Relaxed structures: MgI2 on BiOI

In the stack, the two sheets are strained by up to about 3% to share a cell.

The stack (Bi22I46Mg12O22), relaxed in r2SCAN+rVV10:
102
Lattice="12.5363 0 0 -3.9676 14.1348 0 0 0 27.3394" pbc="T T F"
I 4.38 0.642 7.018
I 0.599 1.927 7.017
I 9.355 3.212 7.017
I 5.576 4.496 7.018
I 1.797 5.782 7.017
I -1.984 7.066 7.017
I 6.774 8.351 7.018
I 2.995 9.637 7.018
I -0.785 10.922 7.018
I 7.97 12.206 7.017
I 4.19 13.491 7.018
Bi 10.649 0.642 8.866
Bi 6.868 1.929 8.867
Bi 3.086 3.211 8.867
Bi -0.691 4.498 8.866
Bi 8.066 5.782 8.867
Bi 4.283 7.065 8.868
Bi 0.504 8.351 8.866
Bi 9.262 9.636 8.867
Bi 5.483 10.922 8.867
Bi 1.704 12.206 8.866
Bi -2.077 13.492 8.867
O 6.268 -0.001 10.073
O 12.534 0.001 10.083
O 2.49 1.287 10.072
O 8.755 1.284 10.089
O 4.977 2.57 10.09
O 11.243 2.57 10.073
O 1.198 3.856 10.088
O 7.464 3.855 10.076
O 3.688 5.139 10.075
O 9.955 5.137 10.088
O -0.092 6.423 10.072
O 6.175 6.425 10.09
O 2.397 7.709 10.089
O 8.663 7.707 10.071
O -1.383 8.993 10.085
O 4.885 8.994 10.075
O 1.107 10.275 10.073
O 7.37 10.279 10.087
O -2.676 11.566 10.069
O 3.593 11.564 10.09
O -0.186 12.848 10.085
O 6.078 12.851 10.074
Bi 4.381 0.644 11.292
Bi 0.598 1.929 11.296
Bi 9.358 3.211 11.297
Bi 5.575 4.497 11.295
Bi 1.795 5.781 11.297
Bi -1.983 7.064 11.294
Bi 6.77 8.35 11.292
Bi 2.993 9.636 11.294
Bi -0.784 10.921 11.29
Bi 7.97 12.207 11.291
Bi 4.193 13.493 11.294
I 10.644 0.654 13.149
I 3.077 3.217 13.147
I -0.689 4.493 13.149
I 8.079 5.78 13.145
I 0.507 8.334 13.136
I 9.275 9.64 13.11
I 5.49 10.933 13.149
I 1.689 12.194 13.14
I -2.089 13.5 13.113
I 6.858 1.923 13.157
I 4.293 7.07 13.159
I 0.354 2.517 16.961
I 4.527 2.525 16.976
I 8.715 2.537 16.965
I -1.694 6.075 16.966
I 2.484 6.054 16.963
I 6.649 6.065 16.98
I 0.452 9.613 16.985
I 4.627 9.584 16.979
I 8.793 9.596 17.008
I -1.58 13.124 17.004
I 2.609 13.142 16.984
I 6.782 13.115 16.976
Mg 0.301 0.168 18.674
Mg 4.475 0.174 18.655
Mg 8.679 0.177 18.653
Mg 2.449 3.7 18.671
Mg 6.618 3.707 18.654
Mg 10.821 3.71 18.652
Mg 0.427 7.244 18.653
Mg 4.585 7.236 18.674
Mg 8.759 7.24 18.655
Mg -1.635 10.774 18.657
Mg 2.569 10.778 18.654
Mg 6.725 10.772 18.676
I 6.596 1.348 20.338
I 10.775 1.35 20.343
I 0.38 4.882 20.341
I 8.737 4.879 20.335
I -1.656 8.411 20.339
I 2.522 8.414 20.345
I 0.489 11.947 20.343
I 4.666 11.95 20.347
I 2.413 1.346 20.352
I 4.554 4.876 20.351
I 6.696 8.409 20.356
I 8.84 11.947 20.358
